Relaxed structures from a DFT study of the aqueous equilibrium [Cu(H2O)4]⁺ + C4H5NO4²⁻ ⇌ [Cu(C4H5NO4)(H2O)]⁻ + 3 H2O; ligand, in any protonation state: L-aspartate

They can include metastable forms and fragments. Learned potentials proposed many of the starting structures.

A dissolved species (4 C, 1 Cu, 9 H, 1 N and 6 O atoms, charge -1, singlet), relaxed in B3LYP-D4 in a continuum of water:
21
pbc="F F F"
Cu -1.195 -0.137 0.839
N 0.399 1.049 0.92
C 1.434 0.704 -0.083
C 1.903 -0.745 0.065
C 0.957 -1.845 -0.436
O -0.27 -1.57 -0.611
O 1.459 -2.983 -0.628
C 0.987 1.06 -1.517
O -0.007 1.834 -1.66
O 1.685 0.604 -2.456
H 0.829 1.036 1.848
H 0.101 2.015 0.765
H 2.318 1.346 0.089
H 2.867 -0.871 -0.447
H 2.103 -0.947 1.132
O -2.815 -1.166 1.504
O -2.465 0.991 -0.916
H -3.05 -1.902 0.916
H -2.705 -1.571 2.38
H -1.598 1.373 -1.205
H -2.936 1.726 -0.497

A dissolved species (4 C, 1 Cu, 7 H, 1 N and 5 O atoms, charge -1, singlet), relaxed in B3LYP-D4 in a continuum of water:
18
pbc="F F F"
Cu 0.829 1.287 0.673
N -1.034 1.055 0.112
C -1.339 -0.358 -0.219
C -0.469 -0.872 -1.37
C 0.992 -1.215 -1.05
O 1.552 -0.663 -0.049
O 1.576 -2.016 -1.823
C -1.285 -1.25 1.043
O -1.259 -2.495 0.851
O -1.325 -0.682 2.167
H -1.264 1.642 -0.694
H -1.652 1.357 0.868
H -2.389 -0.419 -0.559
H -0.454 -0.112 -2.171
H -0.937 -1.763 -1.809
O 2.507 1.971 1.474
H 2.635 2.934 1.474
H 3.315 1.6 1.083

A dissolved species (4 C, 1 Cu, 7 H, 1 N and 5 O atoms, charge -1, singlet), relaxed in B3LYP-D4 in a continuum of water:
18
pbc="F F F"
Cu -0.74 2.263 0.722
N -1.457 0.515 0.303
C -0.502 -0.6 0.108
C 0.485 -0.243 -1.02
C 1.213 -1.418 -1.676
O 1.413 -1.393 -2.904
O 1.614 -2.371 -0.912
C 0.154 -0.948 1.451
O -0.245 -0.459 2.504
O 1.124 -1.817 1.411
H -2.11 0.26 1.051
H -2.029 0.592 -0.544
H -1.063 -1.505 -0.187
H 1.252 0.455 -0.64
H -0.07 0.288 -1.806
O -0.038 3.908 1.181
H -0.363 4.588 0.573
H 1.364 -2.115 0.385

A dissolved species (4 C, 1 Cu, 9 H, 1 N and 6 O atoms, charge -1, singlet), relaxed in B3LYP-D4 in a continuum of water:
21
pbc="F F F"
Cu -0.413 -1.131 0.813
N 1.147 0.095 0.861
C 1.264 0.931 -0.357
C 1.331 0.079 -1.627
C 0.017 -0.536 -2.126
O -0.936 -0.707 -1.301
O -0.039 -0.864 -3.339
C 0.172 2.021 -0.411
O 0.027 2.622 -1.503
O -0.462 2.284 0.654
H 1.066 0.711 1.674
H 2.022 -0.42 0.987
H 2.21 1.501 -0.304
H 1.757 0.675 -2.445
H 2.038 -0.753 -1.461
O -1.51 -2.799 1.155
O -2.135 0.453 1.742
H -2.409 -2.739 0.792
H -1.632 -3.019 2.093
H -1.528 1.158 1.402
H -1.987 0.438 2.699

A dissolved species with 12 outer waters (4 C, 1 Cu, 33 H, 1 N and 18 O atoms, charge -1, singlet), relaxed in B3LYP-D4 in a continuum of water:
57
pbc="F F F"
Cu 0.446 -1.864 1.53
N 1.835 -0.501 1.684
C 1.877 0.496 0.589
C 1.964 -0.157 -0.791
C 0.662 -0.735 -1.338
O -0.204 -1.179 -0.528
O 0.514 -0.773 -2.593
C 0.727 1.508 0.721
O 0.292 2.047 -0.329
O 0.312 1.783 1.885
H 1.706 -0.004 2.568
H 2.767 -0.93 1.76
H 2.788 1.11 0.714
H 2.359 0.563 -1.517
H 2.696 -0.982 -0.748
O -0.725 -3.409 1.757
O -1.835 0.436 2.901
H -1.631 -3.324 1.313
H -0.892 -3.681 2.672
H -1.028 0.914 2.595
H -1.499 -0.331 3.39
O 2.079 2.208 3.927
H 1.786 1.653 4.665
H 1.415 2.052 3.21
O 2.468 -0.167 -4.387
H 2.674 -1.015 -4.805
H 1.779 -0.382 -3.709
O -3.043 -3.101 0.582
H -3.042 -2.114 0.545
H -2.951 -3.377 -0.364
O -1.919 -1.628 -3.479
H -1.038 -1.323 -3.139
H -2.493 -0.827 -3.461
O -1.836 3.69 -0.407
H -2.01 4.055 0.474
H -1.032 3.115 -0.293
O -2.637 -0.387 0.398
H -2.399 -0.101 1.314
H -1.769 -0.584 -0.027
O -3.484 0.674 -3.507
H -3.572 1.084 -2.605
H -4.394 0.496 -3.79
O 4.75 -1.146 2.149
H 4.86 -1.718 2.923
H 4.723 -0.227 2.513
O -2.711 -3.782 -2.05
H -3.513 -4.117 -2.479
H -2.456 -2.973 -2.573
O -3.69 1.711 -1.008
H -3.337 0.96 -0.47
H -3.07 2.454 -0.82
O 4.554 1.467 2.98
H 3.669 1.719 3.346
H 5.197 1.773 3.636
O 1.261 2.742 -2.805
H 0.964 2.432 -1.918
H 1.085 3.694 -2.798

A dissolved species with 12 outer waters (4 C, 1 Cu, 31 H, 1 N and 17 O atoms, charge -1, singlet), relaxed in B3LYP-D4 in a continuum of water:
54
pbc="F F F"
Cu -0.021 1.105 0.133
N -1.674 0.69 -0.822
C -2.184 -0.672 -0.552
C -1.365 -1.704 -1.334
C 0.116 -1.731 -0.968
O 0.429 -1.412 0.21
O 0.954 -2.071 -1.857
C -2.235 -0.965 0.959
O -2.618 -2.118 1.302
O -1.927 -0.052 1.775
H -1.546 0.817 -1.835
H -2.372 1.379 -0.534
H -3.228 -0.754 -0.902
H -1.481 -1.53 -2.412
H -1.765 -2.71 -1.133
O 1.49 1.928 1.034
H 1.25 2.088 1.994
H 2.333 1.394 1.006
O -0.619 1.083 -3.629
H -0.302 0.21 -3.978
H -1.005 1.54 -4.39
O 3.1 -0.302 -1.753
H 2.666 0.501 -2.135
H 2.393 -0.989 -1.748
O 0.379 -1.346 -4.387
H 0.601 -1.68 -3.476
H 1.234 -1.23 -4.827
O -1.55 -2.917 3.742
H -0.918 -2.191 3.906
H -1.981 -2.649 2.897
O 1.798 3.937 -0.846
H 2.65 4.389 -0.747
H 1.738 3.327 -0.076
O 2.219 -1.524 2.195
H 1.636 -1.605 1.401
H 2.876 -0.861 1.903
O 0.543 2.27 3.495
H -0.356 2.517 3.174
H 0.447 1.31 3.704
O 0.086 -0.474 3.65
H -0.611 -0.352 2.964
H 0.87 -0.822 3.161
O 1.913 1.944 -2.813
H 1.846 2.667 -2.149
H 0.989 1.73 -3.076
O -2.004 2.607 2.375
H -1.968 3.164 1.583
H -2.029 1.681 2.035
O -4.115 -3.805 -0.233
H -4.853 -4.03 0.352
H -3.558 -3.18 0.296
O 3.667 0.424 0.763
H 3.521 0.128 -0.182
H 4.539 0.846 0.785
